Relaxed structures from a DFT study of Cd on Al's site at the prismatic stacking fault on (11-20) in AlN (P63mc)

They can include metastable forms and reference structures, such as a clean host or a free molecule. Learned potentials proposed many of the starting structures, and made any amorphous part.

A guest at one site (Al119CdN120, charge -1), relaxed in r2SCAN:
240
Lattice="9.9579 0 0 0 10.7633 0 -2.4895 0 23.4933" pbc="T T T"
Cd -0.002 0.903 0.718
N 3.096 0.9 0.718
Al 5.022 0.898 0.718
N 7.773 0.9 0.718
N 0.6 4.481 0.718
Al 2.5 4.489 0.718
N 5.592 4.488 0.718
Al 7.492 4.48 0.718
Al 0.021 6.276 0.718
N 3.091 6.289 0.718
Al 4.993 6.279 0.718
N 8.076 6.279 0.718
N 0.696 9.616 0.718
Al 2.53 9.841 0.718
N 5.537 9.831 0.718
Al 7.436 9.854 0.718
Al 2.529 1.81 2.297
N 5.537 1.812 2.307
Al 7.436 1.803 2.285
Al 0.022 3.608 2.305
N 3.107 3.619 2.277
Al 4.989 3.604 2.277
N 8.069 3.592 2.282
N 0.6 7.137 2.301
Al 2.497 7.176 2.279
N 5.587 7.165 2.279
Al 7.486 7.173 2.273
Al 0.021 8.937 2.275
N 3.108 8.959 2.3
Al 4.989 8.958 2.283
N 8.069 8.966 2.274
N 0.696 1.92 2.499
Al 4.989 0.893 3.843
N 8.067 0.903 3.836
Al 2.495 4.49 3.829
N 5.586 4.489 3.841
Al 7.484 4.487 3.831
Al 0.007 6.282 3.849
N 3.096 6.282 3.84
Al 4.992 6.278 3.83
N 8.065 6.284 3.839
N 0.598 9.864 3.837
Al 2.5 9.868 3.829
N 5.591 9.863 3.835
Al 7.489 9.871 3.822
Al 0.02 0.912 3.862
N 3.107 0.886 3.858
N 0.599 4.515 3.868
N 0.598 1.789 5.443
Al 2.494 1.792 5.387
N 5.584 1.793 5.4
Al 7.483 1.796 5.386
Al 0.015 3.582 5.39
N 3.088 3.589 5.389
Al 4.989 3.584 5.381
N 8.07 3.591 5.393
N 0.6 7.183 5.403
Al 2.5 7.181 5.383
N 5.579 7.176 5.391
Al 7.478 7.183 5.383
Al 0.012 8.974 5.386
N 3.09 8.973 5.395
Al 4.99 8.97 5.38
N 8.07 8.975 5.39
Al 4.986 0.888 6.936
N 8.064 0.903 6.95
Al 2.496 4.494 6.932
N 5.577 4.478 6.942
Al 7.476 4.495 6.932
Al 0.008 6.27 6.937
N 3.088 6.286 6.942
Al 4.985 6.269 6.931
N 8.066 6.287 6.942
Al 2.497 9.878 6.935
N 5.577 9.859 6.942
Al 7.475 9.877 6.932
Al 0.004 0.885 6.958
N 3.09 0.904 6.95
N 0.598 4.48 6.951
N 0.598 9.859 6.951
N 0.605 1.787 8.508
Al 2.496 1.815 8.495
N 5.583 1.787 8.494
Al 7.474 1.816 8.494
Al 0.008 3.566 8.495
N 3.094 3.596 8.491
Al 4.986 3.567 8.49
N 8.073 3.596 8.49
N 0.605 7.167 8.494
Al 2.497 7.197 8.491
N 5.583 7.167 8.489
Al 7.475 7.197 8.49
Al 0.007 8.946 8.495
Al 4.986 8.947 8.49
N 3.094 8.977 8.492
N 8.073 8.977 8.49
Al 0.011 0.892 10.019
Al 4.991 0.892 10.011
N 3.096 0.959 10.017
N 8.073 0.959 10.016
N 0.606 4.423 10.017
N 5.585 4.422 10.014
Al 2.502 4.489 10.01
Al 7.48 4.489 10.009
Al 0.012 6.275 10.012
N 3.096 6.342 10.015
Al 4.991 6.275 10.009
N 8.074 6.342 10.014
N 0.605 9.801 10.018
N 5.585 9.802 10.014
Al 2.501 9.869 10.011
Al 7.48 9.869 10.009
Al 2.501 0.891 11.816
Al 7.479 0.891 11.813
N 0.606 0.956 11.819
N 5.584 0.958 11.814
N 3.095 4.422 11.814
N 8.074 4.422 11.813
Al 0.012 4.489 11.816
Al 4.99 4.489 11.813
N 0.606 6.342 11.816
Al 2.501 6.275 11.815
N 5.584 6.342 11.814
Al 7.48 6.275 11.813
N 3.095 9.801 11.815
N 8.074 9.801 11.813
Al 0.012 9.867 11.817
Al 4.99 9.868 11.814
Al 0.005 1.815 13.334
N 3.092 1.785 13.338
Al 4.983 1.815 13.332
N 8.071 1.785 13.332
N 0.603 3.595 13.338
Al 2.495 3.566 13.333
N 5.581 3.596 13.337
Al 7.473 3.565 13.331
Al 0.005 7.196 13.335
N 3.092 7.166 13.339
Al 4.984 7.196 13.333
N 8.071 7.166 13.337
Al 2.495 8.946 13.335
Al 7.473 8.946 13.332
N 0.603 8.976 13.34
N 5.581 8.977 13.338
N 0.596 0.903 14.883
Al 2.493 0.886 14.89
N 5.573 0.903 14.882
Al 7.472 0.886 14.882
Al 0.004 4.494 14.892
N 3.085 4.477 14.885
Al 4.983 4.494 14.891
N 8.064 4.477 14.881
N 0.596 6.285 14.886
Al 2.493 6.268 14.892
N 5.574 6.285 14.885
Al 7.472 6.268 14.889
Al 0.004 9.876 14.891
N 3.085 9.858 14.886
Al 4.983 9.875 14.891
N 8.063 9.858 14.882
Al 0.007 1.796 16.439
N 3.086 1.792 16.431
Al 4.984 1.796 16.438
N 8.065 1.793 16.417
N 0.597 3.59 16.435
Al 2.496 3.585 16.442
N 5.575 3.59 16.434
Al 7.476 3.585 16.437
Al 0.007 7.177 16.442
N 3.086 7.173 16.436
Al 4.986 7.177 16.442
N 8.065 7.173 16.431
N 0.597 8.97 16.434
Al 2.496 8.966 16.443
N 5.575 8.971 16.435
Al 7.475 8.965 16.438
N 0.601 0.897 17.981
Al 2.498 0.897 17.991
N 5.575 0.896 17.98
Al 7.474 0.894 17.97
N -1.891 4.487 17.979
Al 0.007 4.485 17.996
N 3.087 4.485 17.989
Al 4.988 4.486 17.995
N 0.598 6.278 17.988
Al 2.497 6.278 17.996
N 5.576 6.28 17.988
Al 7.477 6.279 17.991
N -1.891 9.865 17.979
Al 0.009 9.869 17.993
N 3.088 9.866 17.988
Al 4.987 9.867 17.995
N -1.892 1.792 19.488
Al 0.004 1.79 19.543
N 3.095 1.795 19.531
Al 4.993 1.794 19.544
N 0.599 3.586 19.542
Al 2.499 3.586 19.549
N 5.581 3.588 19.538
Al 7.483 3.584 19.54
N -1.889 7.186 19.528
Al 0.01 7.178 19.547
N 3.089 7.178 19.54
Al 4.988 7.18 19.547
N 0.601 8.97 19.536
N 5.58 8.973 19.54
Al 7.48 8.976 19.544
Al 2.5 8.972 19.55
N 0.618 0.885 21.073
Al 2.499 0.894 21.087
N 5.578 0.902 21.093
Al 7.488 0.912 21.068
N -1.89 4.516 21.062
Al 0.005 4.489 21.101
N 3.096 4.49 21.089
Al 4.994 4.486 21.098
N 0.606 6.281 21.09
Al 2.503 6.279 21.099
N 5.576 6.283 21.09
Al 7.476 6.283 21.08
N -1.892 9.865 21.093
Al 0.01 9.867 21.101
N 3.101 9.864 21.095
Al 5 9.87 21.108
N -1.793 1.92 22.431
Al 0.04 1.809 22.633
N 3.048 1.812 22.624
Al 4.946 1.803 22.645
N 5.58 3.592 22.648
Al 7.491 3.609 22.625
N -1.89 7.138 22.629
N 0.618 8.958 22.63
Al 2.5 8.958 22.647
N 0.618 3.619 22.653
Al 2.5 3.604 22.653
Al 0.007 7.175 22.651
N 3.097 7.166 22.651
Al 4.996 7.173 22.657
Al 7.49 8.937 22.655
N 5.579 8.966 22.656

A guest at one site (Al119CdN120, charge -1), relaxed in r2SCAN:
240
Lattice="9.9579 0 0 0 10.7633 0 -2.4895 0 23.4933" pbc="T T T"
Al 0.01 0.886 0.73
N 3.09 0.894 0.72
Al 5 0.865 0.722
N 8.087 0.886 0.747
Al 2.457 4.494 0.732
Al 7.509 4.5 0.744
Al 0.011 6.295 0.724
N 3.09 6.282 0.729
N 8.087 6.31 0.723
N 5.579 9.828 0.747
N 0.608 9.856 0.725
Al 2.507 9.864 0.72
Al 7.476 9.866 0.726
N 0.558 4.503 0.753
Al 5.001 6.299 0.751
N 5.676 4.611 0.945
N 0.612 1.792 2.282
Al 2.511 1.798 2.268
N 5.577 1.793 2.284
Al 7.479 1.795 2.275
Al 0.01 3.584 2.289
N 3.089 3.594 2.283
Al 4.999 3.603 2.309
N 8.086 3.576 2.305
N 0.607 7.18 2.288
Al 2.505 7.178 2.278
N 5.578 7.206 2.315
Al 7.474 7.18 2.276
Al 0.014 8.97 2.277
N 3.087 8.974 2.286
Al 4.987 8.973 2.296
N 8.075 8.972 2.287
Al 0.011 0.899 3.827
N 3.091 0.901 3.836
Al 4.991 0.903 3.833
N 8.069 0.898 3.84
N 0.606 4.485 3.845
Al 2.504 4.485 3.833
Al 7.473 4.482 3.834
Al 0.01 6.276 3.827
N 3.092 6.28 3.838
Al 4.994 6.275 3.837
N 8.068 6.278 3.835
N 0.6 9.869 3.837
Al 2.499 9.872 3.829
N 5.58 9.876 3.848
Al 7.479 9.87 3.83
N 5.577 4.482 3.888
N 0.599 1.791 5.39
Al 2.498 1.796 5.381
N 5.578 1.791 5.399
Al 7.478 1.798 5.384
Al 0.01 3.586 5.386
N 3.086 3.588 5.397
Al 4.985 3.583 5.407
N 8.07 3.59 5.398
N 0.598 7.174 5.389
Al 2.499 7.178 5.381
N 5.578 7.176 5.399
Al 7.477 7.177 5.381
Al 0.008 8.967 5.381
N 3.088 8.973 5.389
Al 4.989 8.968 5.386
N 8.067 8.971 5.39
Al 0.005 0.887 6.932
N 3.086 0.903 6.94
Al 4.985 0.885 6.936
N 8.066 0.903 6.942
N 0.597 4.478 6.944
Al 2.494 4.495 6.935
Al 7.474 4.494 6.936
Al 0.005 6.269 6.932
N 3.086 6.286 6.941
Al 4.985 6.268 6.937
N 8.065 6.286 6.941
N 0.597 9.859 6.94
Al 2.495 9.876 6.932
N 5.576 9.858 6.945
Al 7.474 9.876 6.932
N 5.576 4.478 6.959
N 0.604 1.785 8.488
Al 2.495 1.815 8.49
N 5.583 1.784 8.491
Al 7.475 1.815 8.492
Al 0.006 3.566 8.492
N 3.093 3.595 8.49
Al 4.985 3.564 8.5
N 8.073 3.595 8.491
N 0.604 7.167 8.487
Al 2.495 7.197 8.49
N 5.583 7.167 8.492
Al 7.475 7.197 8.491
Al 0.006 8.947 8.49
Al 4.985 8.947 8.493
N 3.093 8.977 8.487
N 8.072 8.977 8.488
Al 0.012 0.892 10.009
Al 4.991 0.891 10.011
N 3.095 0.958 10.011
N 8.075 0.959 10.013
N 0.606 4.422 10.012
N 5.586 4.421 10.017
Al 2.501 4.489 10.008
Al 7.481 4.488 10.011
Al 0.012 6.275 10.009
N 3.095 6.342 10.01
Al 4.991 6.274 10.011
N 8.074 6.342 10.012
N 0.606 9.802 10.011
N 5.585 9.802 10.013
Al 2.502 9.869 10.008
Al 7.481 9.869 10.01
Al 2.502 0.891 11.812
Al 7.481 0.892 11.814
N 0.606 0.959 11.811
N 5.585 0.958 11.812
N 3.096 4.421 11.806
N 8.075 4.422 11.812
Al 0.012 4.489 11.813
Al 4.991 4.488 11.815
N 0.606 6.342 11.811
Al 2.502 6.275 11.812
N 5.585 6.342 11.813
Al 7.481 6.275 11.815
N 3.095 9.802 11.81
N 8.075 9.802 11.812
Al 0.012 9.869 11.814
Al 4.991 9.868 11.815
Al 0.006 1.815 13.332
N 3.093 1.784 13.332
Al 4.985 1.815 13.332
N 8.072 1.785 13.336
N 0.603 3.595 13.332
Al 2.495 3.564 13.324
N 5.584 3.595 13.334
Al 7.475 3.565 13.332
Al 0.006 7.197 13.333
N 3.093 7.168 13.332
Al 4.985 7.197 13.334
N 8.072 7.167 13.336
Al 2.496 8.947 13.331
Al 7.475 8.947 13.334
N 0.604 8.977 13.336
N 5.583 8.977 13.336
N 0.597 0.903 14.882
Al 2.495 0.885 14.887
N 5.576 0.903 14.882
Al 7.474 0.887 14.892
Al 0.004 4.495 14.887
N 3.087 4.478 14.865
Al 4.985 4.494 14.888
N 8.065 4.478 14.879
N 0.597 6.286 14.882
Al 2.496 6.268 14.887
N 5.576 6.286 14.883
Al 7.474 6.269 14.892
Al 0.006 9.876 14.891
N 3.087 9.858 14.878
Al 4.985 9.876 14.892
N 8.065 9.859 14.884
Al 0.009 1.796 16.442
N 3.089 1.791 16.425
Al 4.989 1.798 16.44
N 8.067 1.791 16.433
N 0.596 3.588 16.426
Al 2.496 3.583 16.417
N 5.581 3.59 16.426
Al 7.478 3.586 16.438
Al 0.01 7.178 16.442
N 3.088 7.176 16.424
Al 4.987 7.177 16.443
N 8.067 7.174 16.434
N 0.598 8.973 16.434
Al 2.499 8.969 16.437
N 5.578 8.971 16.434
Al 7.477 8.967 16.443
N 3.087 4.482 17.936
N 0.602 0.901 17.988
Al 2.502 0.903 17.991
N 5.58 0.898 17.983
Al 7.479 0.899 17.997
N -1.884 4.485 17.978
Al 0.015 4.485 17.991
Al 4.983 4.482 17.99
N 0.602 6.28 17.985
Al 2.505 6.275 17.986
N 5.578 6.278 17.989
Al 7.479 6.276 17.996
N -1.889 9.869 17.987
Al 0.009 9.872 17.994
N 3.09 9.876 17.975
Al 4.99 9.87 17.994
N -1.877 1.792 19.542
N 3.088 1.793 19.539
Al 4.99 1.795 19.548
N 0.599 3.594 19.54
Al 2.51 3.603 19.515
N 5.597 3.576 19.519
Al 7.478 3.584 19.534
N -1.882 7.18 19.536
Al 0.015 7.178 19.545
N 3.089 7.206 19.509
Al 4.984 7.18 19.548
N 0.597 8.974 19.537
Al 2.497 8.973 19.527
N 5.586 8.972 19.537
Al 7.482 8.97 19.546
Al 0.021 1.798 19.555
N 3.186 4.611 20.878
N 0.601 0.894 21.103
Al 2.511 0.865 21.101
N 5.597 0.886 21.077
Al 7.479 0.886 21.093
N -1.931 4.503 21.07
Al -0.032 4.494 21.091
Al 5.019 4.5 21.08
N 0.601 6.282 21.095
Al 2.512 6.299 21.072
N 5.597 6.31 21.1
Al 7.479 6.295 21.099
N 3.09 9.828 21.076
N -1.881 9.856 21.098
Al 0.018 9.864 21.103
Al 4.986 9.866 21.098
N 3.186 1.544 22.658
N -1.931 1.759 22.658
Al -0.032 1.781 22.658
Al 5.02 1.768 22.658
N 0.304 3.591 22.658
Cd 2.488 3.593 22.658
N 5.586 3.591 22.658
Al 7.512 3.589 22.658
N -1.876 7.179 22.658
Al 0.024 7.171 22.658
N 3.09 7.172 22.658
Al 4.99 7.18 22.658
N 0.608 8.97 22.658
Al 2.511 8.967 22.658
N 5.581 8.98 22.658
Al 7.482 8.97 22.658
